Relaxed surfaces of SbTeLi5 (P4/mmm)

Miller indices refer to the conventional cell with roughly a = 4.5 Å, c = 6.4 Å. A slab's termination, or an adsorbate's site, needn't be the most stable one. Unless it was free, the lattice is the bulk crystal's, which may come from another functional.

A (101) slab (40 Li, 8 Sb and 8 Te atoms), relaxed in r2SCAN+rVV10:
56
Lattice="7.8196 0 0 0 8.776 0 0 0 28.808" pbc="T T F"
Li 6.529 6.582 7.427
Li 4.239 2.194 7.713
Li 3.874 6.582 7.833
Li 0.099 0.144 8.123
Li 0.099 4.244 8.123
Te 1.335 6.582 8.523
Te 1.614 2.194 8.675
Sb 5.332 4.465 8.785
Sb 5.332 8.699 8.785
Li 6.758 2.194 9.636
Li 2.698 4.444 9.652
Li 2.698 8.72 9.652
Li 6.815 6.582 9.923
Li 4.075 2.194 10.523
Li 4.212 6.582 10.697
Li 1.503 2.194 11.477
Li 1.484 6.582 11.492
Li 5.541 0.006 11.627
Li 5.541 4.382 11.627
Te 6.829 2.194 12.481
Sb 2.889 4.406 12.5
Sb 2.889 8.758 12.5
Te 6.82 6.582 12.601
Li 4.302 2.194 13.433
Li 0.265 0.019 13.46
Li 0.265 4.369 13.46
Li 4.295 6.582 13.546
Li 1.695 2.194 14.405
Li 1.632 6.582 14.403
Li 6.852 2.194 15.262
Li 3.062 4.407 15.348
Li 3.062 8.757 15.348
Li 6.846 6.582 15.376
Te 4.327 2.194 16.207
Sb 0.439 0.018 16.308
Sb 0.439 4.37 16.308
Te 4.319 6.582 16.327
Li 5.606 4.394 17.181
Li 5.606 8.77 17.181
Li 1.843 2.194 17.316
Li 1.824 6.582 17.331
Li 6.935 2.194 18.111
Li 7.072 6.582 18.285
Li 4.332 2.194 18.885
Li 0.63 0.056 19.156
Li 0.63 4.332 19.156
Li 4.389 6.582 19.172
Sb 5.815 0.077 20.023
Sb 5.815 4.311 20.023
Te 1.714 6.582 20.133
Te 1.993 2.194 20.285
Li 3.229 4.532 20.685
Li 3.229 8.632 20.685
Li 7.273 2.194 20.975
Li 6.909 6.582 21.095
Li 4.618 2.194 21.381

A (112) slab (25 Li, 5 Sb and 5 Te atoms), relaxed in r2SCAN+rVV10:
35
Lattice="6.2056 0 0 0 8.9667 0 0 0 23.3438" pbc="T T F"
Te 0 0.237 6.934
Li 1.475 2.381 6.958
Li 4.731 2.381 6.958
Sb 0 4.642 7.03
Li 1.344 6.971 7.15
Li 4.862 6.971 7.15
Li 3.103 4.642 7.305
Li 1.505 0.225 9.243
Li 4.7 0.225 9.243
Li 0 2.512 9.276
Sb 3.103 2.529 9.303
Te 3.103 6.997 9.272
Li 1.485 4.827 9.423
Li 4.72 4.827 9.423
Li 1.554 7.044 11.631
Li 4.651 7.044 11.631
Sb 0 0.377 11.672
Li 3.103 0.377 11.672
Li 1.554 2.677 11.713
Li 4.651 2.677 11.713
Te 0 4.861 11.672
Li 1.485 4.894 13.921
Li 4.72 4.894 13.921
Sb 3.103 7.192 14.041
Li 1.505 0.53 14.1
Li 4.7 0.53 14.1
Te 3.103 2.724 14.072
Li 0 7.209 14.068
Li 3.103 5.079 16.039
Li 1.344 2.75 16.194
Li 4.862 2.75 16.194
Sb 0 5.079 16.314
Te 0 0.518 16.41
Li 1.475 7.34 16.386
Li 4.731 7.34 16.386

A (201) slab (50 Li, 10 Sb and 10 Te atoms), relaxed in r2SCAN+rVV10:
70
Lattice="8.776 0 0 0 13.6683 0 0 0 24.6694" pbc="T T F"
Li 0.044 11.094 6.508
Sb 0.18 0.079 6.885
Li 1.75 7.168 7.434
Li 7.142 1.787 7.471
Li 4.478 8.43 7.524
Li 1.963 1.736 7.64
Te 6.614 9.985 7.818
Te 2.195 9.857 7.863
Li 6.603 4.907 8.511
Li 4.399 11.222 8.625
Li 7.395 12.431 8.681
Li 2.081 4.692 8.767
Li 1.521 12.39 8.799
Sb 4.272 6.139 8.962
Sb 0.013 6.253 9.32
Li 8.748 9.195 9.283
Li 6.457 7.7 9.371
Li 0.034 0.875 9.67
Li 2.334 7.796 9.823
Li 4.386 0.966 10.046
Te 6.567 2.492 10.03
Te 2.2 2.451 10.261
Li 6.515 10.657 10.558
Li 4.392 3.986 10.685
Li 2.243 10.613 10.68
Li 8.753 3.879 10.797
Sb 4.364 12.252 11.189
Li 6.633 5.551 11.286
Sb 0 12.13 11.26
Li 2.154 5.44 11.419
Li 6.651 0.151 11.63
Li 4.368 7.034 11.722
Li 2.118 0.118 11.776
Li 0.038 7.042 11.938
Te 6.591 8.471 12.212
Te 2.203 8.51 12.457
Li 4.426 9.939 12.731
Li 6.506 3.194 12.893
Li 8.757 9.946 12.948
Li 2.263 3.161 13.04
Li 6.542 11.54 13.251
Sb 4.388 4.851 13.409
Li 2.245 11.429 13.383
Sb 8.752 4.728 13.48
Li 4.365 13.102 13.872
Li 6.631 6.367 13.989
Li 0.003 12.995 13.985
Li 2.127 6.324 14.111
Te 6.588 0.862 14.408
Te 2.179 0.821 14.639
Li 8.774 2.346 14.623
Li 6.722 9.185 14.846
Li 4.422 2.437 15
Li 2.069 9.281 15.299
Sb 4.401 10.728 15.349
Li 4.36 7.786 15.387
Sb 8.66 10.842 15.708
Li 5.909 4.591 15.87
Li 6.469 12.289 15.902
Li 3.007 4.55 15.989
Li 0.011 5.758 16.044
Li 2.215 12.074 16.158
Te 6.583 7.124 16.806
Te 2.226 6.996 16.852
Li 6.351 1.576 17.029
Li 0.09 8.551 17.145
Li 2.754 1.525 17.199
Li 6.138 9.813 17.236
Sb 4.568 3.233 17.785
Li 4.432 5.887 18.161

A (001) slab (20 Li, 4 Sb and 4 Te atoms), relaxed in r2SCAN+rVV10:
28
Lattice="6.2056 0 0 0 6.2056 0 0 0 27.2248" pbc="T T F"
Te 3.103 0 6.88
Li 1.607 1.496 8.366
Li 4.598 1.496 8.366
Li 1.607 4.71 8.366
Li 4.598 4.71 8.366
Li 3.103 0 9.962
Sb 0 0 10.158
Sb 3.103 3.103 10.158
Li 0 3.103 10.353
Li 1.601 1.502 11.97
Li 4.605 1.502 11.97
Li 1.601 4.703 11.97
Li 4.605 4.703 11.97
Te 0 3.103 13.511
Te 3.103 0 13.714
Li 1.502 1.601 15.255
Li 4.703 1.601 15.255
Li 1.502 4.605 15.255
Li 4.703 4.605 15.255
Li 3.103 0 16.872
Sb 0 0 17.066
Sb 3.103 3.103 17.066
Li 0 3.103 17.263
Li 1.496 1.607 18.859
Li 4.71 1.607 18.859
Li 1.496 4.598 18.859
Li 4.71 4.598 18.859
Te 0 3.103 20.345

A (101) slab (60 Li, 12 Sb and 12 Te atoms), relaxed in r2SCAN+rVV10 with the first 26 atoms held:
84
Lattice="7.8196 0 0 0 8.776 0 0 0 36.0721" pbc="T T F"
Li 6.85 2.194 15.269
Li 6.85 6.582 15.269
Li 3.066 0 15.355
Li 3.066 4.388 15.355
Sb 0.433 0 16.22
Te 4.342 2.194 16.22
Sb 0.433 4.388 16.22
Te 4.342 6.582 16.22
Li 5.619 0 17.085
Li 5.619 4.388 17.085
Li 1.835 2.194 17.171
Li 1.835 6.582 17.171
Li 7.021 2.194 18.036
Li 7.021 6.582 18.036
Li 4.388 2.194 18.901
Li 4.388 6.582 18.901
Li 0.604 0 18.987
Li 0.604 4.388 18.987
Sb 5.79 0 19.852
Te 1.88 2.194 19.852
Sb 5.79 4.388 19.852
Te 1.88 6.582 19.852
Li 3.157 0 20.717
Li 3.157 4.388 20.717
Li 7.192 2.194 20.803
Li 7.192 6.582 20.803
Li 6.536 6.582 7.35
Li 4.243 2.194 7.654
Li 3.882 6.582 7.766
Li 0.104 0.145 8.062
Li 0.104 4.243 8.062
Te 1.346 6.582 8.457
Te 1.618 2.194 8.615
Sb 5.338 4.465 8.717
Sb 5.338 8.7 8.717
Li 6.759 2.194 9.579
Li 2.709 4.441 9.593
Li 2.709 8.723 9.593
Li 6.824 6.582 9.844
Li 4.072 2.194 10.491
Li 4.233 6.582 10.623
Li 1.496 2.194 11.404
Li 1.498 6.582 11.417
Li 5.544 0.012 11.559
Li 5.544 4.376 11.559
Te 6.83 2.194 12.436
Sb 2.896 4.398 12.449
Sb 2.896 8.766 12.449
Te 6.824 6.582 12.508
Li 0.26 0.011 13.388
Li 4.319 2.194 13.42
Li 0.26 4.377 13.388
Li 4.304 6.582 13.462
Li 1.673 2.194 14.271
Li 1.66 6.582 14.285
Li 4.563 2.194 21.787
Li 4.549 6.582 21.801
Li 1.919 2.194 22.61
Li 5.962 4.399 22.684
Li 1.904 6.582 22.652
Li 5.962 8.765 22.684
Sb 3.327 0.01 23.623
Te 7.218 2.194 23.564
Sb 3.327 4.378 23.623
Te 7.212 6.582 23.636
Li 0.678 4.4 24.513
Li 0.678 8.764 24.513
Li 4.725 2.194 24.656
Li 4.726 6.582 24.668
Li 1.99 2.194 25.449
Li 2.15 6.582 25.581
Li 7.218 2.194 26.229
Li 3.513 0.053 26.479
Li 3.513 4.335 26.479
Li 7.283 6.582 26.493
Sb 0.884 0.076 27.355
Sb 0.884 4.312 27.355
Te 4.605 6.582 27.457
Te 4.877 2.194 27.615
Li 6.118 4.533 28.01
Li 6.118 8.631 28.01
Li 2.341 2.194 28.306
Li 1.979 6.582 28.418
Li 7.506 2.194 28.722
